Relaxed structures from a DFT study of CH3C adsorbed on Sc/Si-terminated ScSi(010) (axes c < a < b)

They can include metastable forms and reference structures, such as a clean host or a free molecule. Learned potentials proposed many of the starting structures, and made any amorphous part.

A slab (C2H3Sc32Si32), relaxed in rev-vdW-DF2 with the first 32 atoms held:
69
Lattice="10.8048 0 0 -0.896 10.7675 0 0 0 25" pbc="T T F"
Sc 0.619 0.673 6
Sc 6.022 0.673 6
Sc 3.096 3.365 6
Sc 8.499 3.365 6
Sc 0.171 6.057 6
Sc 5.574 6.057 6
Sc 2.648 8.749 6
Sc 8.051 8.749 6
Si 3.321 0.673 6.562
Si 8.723 0.673 6.562
Si 0.395 3.365 6.562
Si 5.798 3.365 6.562
Si 2.873 6.057 6.562
Si 8.275 6.057 6.562
Si -0.053 8.749 6.562
Si 5.35 8.749 6.562
Si 4.559 2.019 8.182
Si 9.961 2.019 8.182
Si 1.634 4.711 8.182
Si 7.036 4.711 8.182
Si 4.111 7.403 8.182
Si 9.514 7.403 8.182
Si 1.186 10.095 8.182
Si 6.588 10.095 8.182
Sc 1.858 2.019 8.744
Sc 7.26 2.019 8.744
Sc 4.335 4.711 8.744
Sc 9.738 4.711 8.744
Sc 1.41 7.403 8.744
Sc 6.812 7.403 8.744
Sc 3.887 10.095 8.744
Sc 9.289 10.095 8.744
Sc 9.951 2.026 10.924
Sc 1.626 4.721 10.924
Sc 7.044 4.706 10.925
Sc 9.519 7.395 10.925
Sc 4.572 2.002 10.97
Sc 4.096 7.426 10.98
Sc 1.204 10.083 10.969
Sc 6.563 10.108 10.98
Si 1.848 2.028 11.502
Si 7.262 2.025 11.486
Si 4.335 4.711 11.482
Si 9.738 4.711 11.482
Si 1.404 7.401 11.485
Si 6.821 7.395 11.502
Si 3.884 10.097 11.46
Si 9.289 10.095 11.482
Si 0.572 0.679 13.14
Si 3.086 3.411 13.14
Si 8.496 3.364 13.134
Si 5.583 6.005 13.147
Si 0.172 6.06 13.135
Si 8.103 8.743 13.147
Si 5.947 0.584 13.345
Si 2.731 8.83 13.344
Sc 3.255 0.733 13.636
Sc 8.674 0.674 13.572
Sc 5.801 3.31 13.569
Sc 0.38 3.379 13.57
Sc 8.287 6.045 13.572
Sc 2.868 6.105 13.572
Sc 5.43 8.675 13.63
Sc 0.003 8.75 13.569
C 3.897 10.085 14.4
H 3.498 0.503 15.817
C 3.448 10.496 15.786
H 5.144 0.212 16.37
H 3.036 9.656 16.37

A slab (C2H3Sc32Si32), relaxed in rev-vdW-DF2 with the first 32 atoms held:
69
Lattice="10.8048 0 0 -0.896 10.7675 0 0 0 25" pbc="T T F"
Sc 0.619 0.673 6
Sc 6.022 0.673 6
Sc 3.096 3.365 6
Sc 8.499 3.365 6
Sc 0.171 6.057 6
Sc 5.574 6.057 6
Sc 2.648 8.749 6
Sc 8.051 8.749 6
Si 3.321 0.673 6.562
Si 8.723 0.673 6.562
Si 0.395 3.365 6.562
Si 5.798 3.365 6.562
Si 2.873 6.057 6.562
Si 8.275 6.057 6.562
Si -0.053 8.749 6.562
Si 5.35 8.749 6.562
Si 4.559 2.019 8.182
Si 9.961 2.019 8.182
Si 1.634 4.711 8.182
Si 7.036 4.711 8.182
Si 4.111 7.403 8.182
Si 9.514 7.403 8.182
Si 1.186 10.095 8.182
Si 6.588 10.095 8.182
Sc 1.858 2.019 8.744
Sc 7.26 2.019 8.744
Sc 4.335 4.711 8.744
Sc 9.738 4.711 8.744
Sc 1.41 7.403 8.744
Sc 6.812 7.403 8.744
Sc 3.887 10.095 8.744
Sc 9.289 10.095 8.744
Sc 4.516 2.019 10.948
Sc 9.981 2.001 10.906
Sc 1.682 4.725 10.939
Sc 7.033 4.714 10.917
Sc 9.51 7.445 10.948
Sc 6.578 10.046 10.939
Sc 4.122 7.393 10.954
Sc 1.166 10.113 10.956
Si 7.205 1.96 11.421
Si 9.792 4.771 11.42
Si 1.844 2.041 11.541
Si 4.351 4.696 11.54
Si 1.411 7.417 11.493
Si 6.828 7.389 11.54
Si 3.873 10.093 11.494
Si 9.267 10.107 11.541
Si 8.531 3.335 12.764
Si 0.599 0.692 13.204
Si 6.007 0.669 13.152
Si 3.106 3.37 13.211
Si 0.175 6.072 13.152
Si 5.581 6.051 13.177
Si 8.047 8.739 13.211
Si 2.642 8.754 13.172
Sc 3.317 0.678 13.601
Sc 8.683 0.777 13.607
Sc 0.287 3.396 13.608
Sc 2.867 6.063 13.593
Sc -0.058 8.752 13.6
Sc 5.343 8.754 13.593
Sc 6.011 3.382 13.668
Sc 8.276 5.844 13.668
C 8.237 3.611 14.561
C 8.978 2.93 15.698
H 8.883 1.804 15.78
H 10.095 3.111 15.773
H 8.616 3.272 16.683

A slab (C2H3Sc32Si32), relaxed in rev-vdW-DF2 with the first 32 atoms held:
69
Lattice="10.8048 0 0 -0.896 10.7675 0 0 0 25" pbc="T T F"
Sc 0.619 0.673 6
Sc 6.022 0.673 6
Sc 3.096 3.365 6
Sc 8.499 3.365 6
Sc 0.171 6.057 6
Sc 5.574 6.057 6
Sc 2.648 8.749 6
Sc 8.051 8.749 6
Si 3.321 0.673 6.562
Si 8.723 0.673 6.562
Si 0.395 3.365 6.562
Si 5.798 3.365 6.562
Si 2.873 6.057 6.562
Si 8.275 6.057 6.562
Si -0.053 8.749 6.562
Si 5.35 8.749 6.562
Si 4.559 2.019 8.182
Si 9.961 2.019 8.182
Si 1.634 4.711 8.182
Si 7.036 4.711 8.182
Si 4.111 7.403 8.182
Si 9.514 7.403 8.182
Si 1.186 10.095 8.182
Si 6.588 10.095 8.182
Sc 1.858 2.019 8.744
Sc 7.26 2.019 8.744
Sc 4.335 4.711 8.744
Sc 9.738 4.711 8.744
Sc 1.41 7.403 8.744
Sc 6.812 7.403 8.744
Sc 3.887 10.095 8.744
Sc 9.289 10.095 8.744
Sc 4.608 2.033 10.939
Sc 9.959 2.022 10.917
Sc 1.631 4.753 10.948
Sc 9.504 7.353 10.939
Sc 1.207 10.076 10.905
Sc 6.546 10.094 10.948
Sc 7.048 4.701 10.955
Sc 4.092 7.421 10.956
Si 1.914 2.079 11.42
Si 9.235 10.034 11.42
Si 7.277 2.004 11.541
Si 4.337 4.725 11.493
Si 9.754 4.696 11.541
Si 1.388 7.415 11.541
Si 6.799 7.401 11.493
Si 3.874 10.116 11.542
Si 0.653 0.642 12.761
Si 6.032 0.677 13.212
Si 3.1 3.38 13.152
Si 8.507 3.358 13.178
Si 0.168 6.047 13.212
Si 5.568 6.062 13.172
Si 8.037 8.744 13.152
Si 2.629 8.767 13.204
Sc 3.211 0.704 13.608
Sc 5.793 3.371 13.594
Sc 2.868 6.06 13.601
Sc 8.269 6.061 13.594
Sc 5.347 8.753 13.601
Sc -0.092 8.855 13.608
Sc 8.938 0.689 13.668
Sc 0.398 3.15 13.668
C 0.363 0.912 14.559
C 1.106 0.23 15.694
H 2.222 0.413 15.769
H 0.118 9.872 15.775
H 0.744 0.571 16.679

A slab (C2H3Sc32Si32), relaxed in rev-vdW-DF2 with the first 32 atoms held:
69
Lattice="10.8048 0 0 -0.896 10.7675 0 0 0 25" pbc="T T F"
Sc 0.619 0.673 6
Sc 6.022 0.673 6
Sc 3.096 3.365 6
Sc 8.499 3.365 6
Sc 0.171 6.057 6
Sc 5.574 6.057 6
Sc 2.648 8.749 6
Sc 8.051 8.749 6
Si 3.321 0.673 6.562
Si 8.723 0.673 6.562
Si 0.395 3.365 6.562
Si 5.798 3.365 6.562
Si 2.873 6.057 6.562
Si 8.275 6.057 6.562
Si -0.053 8.749 6.562
Si 5.35 8.749 6.562
Si 4.559 2.019 8.182
Si 9.961 2.019 8.182
Si 1.634 4.711 8.182
Si 7.036 4.711 8.182
Si 4.111 7.403 8.182
Si 9.514 7.403 8.182
Si 1.186 10.095 8.182
Si 6.588 10.095 8.182
Sc 1.858 2.019 8.744
Sc 7.26 2.019 8.744
Sc 4.335 4.711 8.744
Sc 9.738 4.711 8.744
Sc 1.41 7.403 8.744
Sc 6.812 7.403 8.744
Sc 3.887 10.095 8.744
Sc 9.289 10.095 8.744
Sc 4.559 2.026 10.94
Sc 9.966 1.99 10.946
Sc 1.637 4.702 10.911
Sc 7.015 4.711 10.934
Sc 4.132 7.405 10.941
Sc 9.497 7.415 10.934
Sc 1.187 10.117 10.938
Sc 6.602 10.092 10.948
Si 1.851 2.018 11.516
Si 7.267 2.017 11.495
Si 4.331 4.72 11.504
Si 9.723 4.663 11.458
Si 1.441 7.424 11.48
Si 6.813 7.405 11.51
Si 3.895 10.096 11.491
Si 9.303 10.094 11.525
Si 0.11 6.084 12.931
Si 3.115 3.361 13.123
Si 2.668 8.763 13.145
Si 0.622 0.697 13.197
Si 6.03 0.674 13.165
Si 8.504 3.363 13.154
Si 5.546 6.062 13.178
Si 8.059 8.755 13.199
Sc 3.331 0.675 13.579
Sc 8.731 0.684 13.6
Sc 5.805 3.366 13.573
Sc 8.254 6.049 13.558
Sc -0.025 8.727 13.599
Sc 5.354 8.749 13.59
Sc 0.451 3.55 13.676
Sc 2.721 6.019 13.667
C 0.769 5.642 14.624
H -0.245 3.998 15.752
C 0.006 5.12 15.809
H 9.816 5.57 16.015
H 0.584 5.196 16.745

A slab (C2H3Sc32Si32), relaxed in rev-vdW-DF2 with the first 32 atoms held:
69
Lattice="10.8048 0 0 -0.896 10.7675 0 0 0 25" pbc="T T F"
Sc 0.619 0.673 6
Sc 6.022 0.673 6
Sc 3.096 3.365 6
Sc 8.499 3.365 6
Sc 0.171 6.057 6
Sc 5.574 6.057 6
Sc 2.648 8.749 6
Sc 8.051 8.749 6
Si 3.321 0.673 6.562
Si 8.723 0.673 6.562
Si 0.395 3.365 6.562
Si 5.798 3.365 6.562
Si 2.873 6.057 6.562
Si 8.275 6.057 6.562
Si -0.053 8.749 6.562
Si 5.35 8.749 6.562
Si 4.559 2.019 8.182
Si 9.961 2.019 8.182
Si 1.634 4.711 8.182
Si 7.036 4.711 8.182
Si 4.111 7.403 8.182
Si 9.514 7.403 8.182
Si 1.186 10.095 8.182
Si 6.588 10.095 8.182
Sc 1.858 2.019 8.744
Sc 7.26 2.019 8.744
Sc 4.335 4.711 8.744
Sc 9.738 4.711 8.744
Sc 1.41 7.403 8.744
Sc 6.812 7.403 8.744
Sc 3.887 10.095 8.744
Sc 9.289 10.095 8.744
Sc 4.556 2.022 10.917
Sc 10.009 2.033 10.939
Sc 7.033 4.753 10.948
Sc 4.101 7.354 10.939
Sc 1.144 10.094 10.947
Sc 6.609 10.077 10.906
Sc 1.644 4.701 10.954
Sc 9.494 7.42 10.956
Si 7.314 2.079 11.421
Si 3.833 10.035 11.421
Si 1.873 2.004 11.54
Si 4.351 4.697 11.54
Si 9.738 4.725 11.494
Si 1.396 7.401 11.493
Si 6.789 7.415 11.541
Si 9.276 10.116 11.541
Si 6.055 0.643 12.764
Si 0.629 0.677 13.211
Si 3.103 3.358 13.177
Si 8.502 3.379 13.153
Si 5.569 6.047 13.211
Si 0.165 6.062 13.172
Si 2.634 8.744 13.152
Si 8.031 8.767 13.204
Sc 8.617 0.704 13.606
Sc 0.389 3.371 13.593
Sc 2.865 6.061 13.593
Sc 8.269 6.06 13.601
Sc -0.057 8.753 13.6
Sc 5.31 8.855 13.608
Sc 3.533 0.689 13.668
Sc 5.798 3.151 13.668
C 5.753 0.914 14.561
C 6.499 0.238 15.698
H 7.614 0.427 15.773
H 5.514 9.88 15.781
H 6.134 0.579 16.682
